Relaxed structures: Zn(0001) on Al-ended Ti3AlC2(0001) (312 MAX structure)

The metal film is strained to fit the substrate, and the learned potential PET-MAD placed it. DFT then relaxed the substrate's upper half and the film's two nearest planes, with the rest of the film rigid.

The strained film alone (36 Zn atoms), relaxed in r2SCAN+rVV10:
36
Lattice="1.532 -7.9603 0 7.6598 -2.6534 0 0 0 36.4034" pbc="T T F"
Zn 7.206 -7.716 23.947
Zn 4.653 -6.831 23.922
Zn 2.104 -5.947 23.92
Zn 6.698 -5.056 23.946
Zn 4.148 -4.178 23.928
Zn 1.597 -3.292 23.943
Zn 6.189 -2.405 23.927
Zn 3.633 -1.522 23.925
Zn 1.083 -0.636 23.919
Zn 6.706 -9.191 26.221
Zn 4.15 -8.309 26.225
Zn 1.599 -7.423 26.225
Zn 6.196 -6.54 26.22
Zn 3.642 -5.656 26.224
Zn 1.088 -4.769 26.221
Zn 5.685 -3.885 26.222
Zn 3.128 -3.002 26.221
Zn 0.575 -2.118 26.221
Zn 7.213 -7.715 28.464
Zn 4.659 -6.831 28.464
Zn 2.106 -5.946 28.464
Zn 6.702 -5.062 28.464
Zn 4.149 -4.177 28.464
Zn 1.596 -3.293 28.464
Zn 6.191 -2.408 28.464
Zn 3.638 -1.524 28.464
Zn 1.085 -0.639 28.464
Zn 6.702 -9.189 30.834
Zn 4.149 -8.305 30.834
Zn 1.595 -7.42 30.834
Zn 6.191 -6.536 30.834
Zn 3.638 -5.651 30.834
Zn 1.085 -4.767 30.834
Zn 5.681 -3.882 30.834
Zn 3.127 -2.998 30.834
Zn 0.574 -2.113 30.834

The substrate's slab alone (14 Al, 28 C and 42 Ti atoms), relaxed in r2SCAN+rVV10:
84
Lattice="1.532 -7.9603 0 7.6598 -2.6534 0 0 0 36.4034" pbc="T T F"
Ti 6.128 -8.845 5.5
Ti 1.532 -6.191 5.5
Ti 4.596 -6.191 5.5
Ti 7.66 -6.191 5.5
Ti 3.064 -3.538 5.5
Ti 6.128 -3.538 5.5
Ti 1.532 -0.884 5.5
C 7.66 -9.729 6.523
C 3.064 -7.076 6.523
C 6.128 -7.076 6.523
C 1.532 -4.423 6.523
C 4.596 -4.423 6.523
C 7.66 -4.423 6.523
C 3.064 -1.769 6.523
Ti 4.596 -7.961 7.852
Ti 7.66 -7.961 7.852
Ti 3.064 -5.307 7.852
Ti 6.128 -5.307 7.852
Ti 1.532 -2.654 7.852
Ti 4.596 -2.654 7.852
Ti 0 0 7.852
C 6.128 -8.845 9.13
C 1.532 -6.192 9.13
C 4.596 -6.192 9.13
C 7.66 -6.192 9.13
C 3.064 -3.538 9.13
C 6.128 -3.538 9.13
C 1.532 -0.885 9.13
Ti 7.659 -9.73 10.205
Ti 3.064 -7.076 10.205
Ti 6.127 -7.076 10.205
Ti 1.532 -4.423 10.205
Ti 4.596 -4.423 10.205
Ti 7.659 -4.423 10.205
Ti 3.064 -1.769 10.205
Al 4.596 -7.96 12.492
Al 7.66 -7.96 12.492
Al 3.064 -5.307 12.492
Al 6.128 -5.307 12.492
Al 1.532 -2.653 12.492
Al 4.596 -2.653 12.492
Al 0 0 12.492
Ti 7.66 -9.729 14.775
Ti 3.064 -7.076 14.775
Ti 6.128 -7.076 14.775
Ti 1.532 -4.423 14.775
Ti 4.596 -4.423 14.775
Ti 7.66 -4.423 14.775
Ti 3.064 -1.769 14.775
C 6.128 -8.845 15.848
C 1.532 -6.191 15.848
C 4.596 -6.191 15.848
C 7.66 -6.191 15.848
C 3.064 -3.538 15.848
C 6.128 -3.538 15.848
C 1.532 -0.884 15.848
Ti 4.596 -7.96 17.145
Ti 7.66 -7.96 17.145
Ti 3.064 -5.307 17.145
Ti 6.128 -5.307 17.145
Ti 1.532 -2.653 17.145
Ti 4.596 -2.653 17.145
Ti 0 0 17.145
C 7.66 -9.729 18.424
C 3.064 -7.076 18.424
C 6.128 -7.076 18.424
C 1.532 -4.423 18.424
C 4.596 -4.423 18.424
C 7.66 -4.423 18.424
C 3.064 -1.769 18.424
Ti 6.128 -8.845 19.513
Ti 1.532 -6.191 19.513
Ti 4.596 -6.191 19.513
Ti 7.66 -6.191 19.513
Ti 3.064 -3.538 19.513
Ti 6.128 -3.538 19.513
Ti 1.532 -0.884 19.513
Al 4.596 -7.96 21.748
Al 7.659 -7.96 21.748
Al 3.064 -5.307 21.748
Al 6.127 -5.307 21.748
Al 1.532 -2.653 21.748
Al 4.596 -2.653 21.748
Al 0 0 21.748

The strained film alone (36 Zn atoms), relaxed in r2SCAN+rVV10:
36
Lattice="1.532 -7.9603 0 7.6598 -2.6534 0 0 0 36.4034" pbc="T T F"
Zn 7.215 -7.715 24.125
Zn 4.662 -6.831 24.125
Zn 2.109 -5.946 24.125
Zn 6.705 -5.062 24.125
Zn 4.151 -4.177 24.125
Zn 1.598 -3.293 24.125
Zn 6.194 -2.408 24.125
Zn 3.641 -1.524 24.125
Zn 1.087 -0.639 24.125
Zn 6.702 -9.191 26.459
Zn 4.149 -8.307 26.459
Zn 1.596 -7.422 26.459
Zn 6.192 -6.538 26.459
Zn 3.638 -5.653 26.459
Zn 1.085 -4.769 26.459
Zn 5.681 -3.884 26.459
Zn 3.128 -3 26.459
Zn 0.575 -2.115 26.459
Zn 7.216 -7.716 28.732
Zn 4.663 -6.832 28.732
Zn 2.11 -5.948 28.732
Zn 6.705 -5.063 28.732
Zn 4.152 -4.179 28.732
Zn 1.599 -3.294 28.732
Zn 6.195 -2.41 28.732
Zn 3.642 -1.525 28.732
Zn 1.088 -0.641 28.732
Zn 6.705 -9.191 31.103
Zn 4.152 -8.306 31.103
Zn 1.599 -7.422 31.103
Zn 6.195 -6.537 31.103
Zn 3.642 -5.653 31.103
Zn 1.088 -4.768 31.103
Zn 5.684 -3.884 31.103
Zn 3.131 -2.999 31.103
Zn 0.578 -2.115 31.103
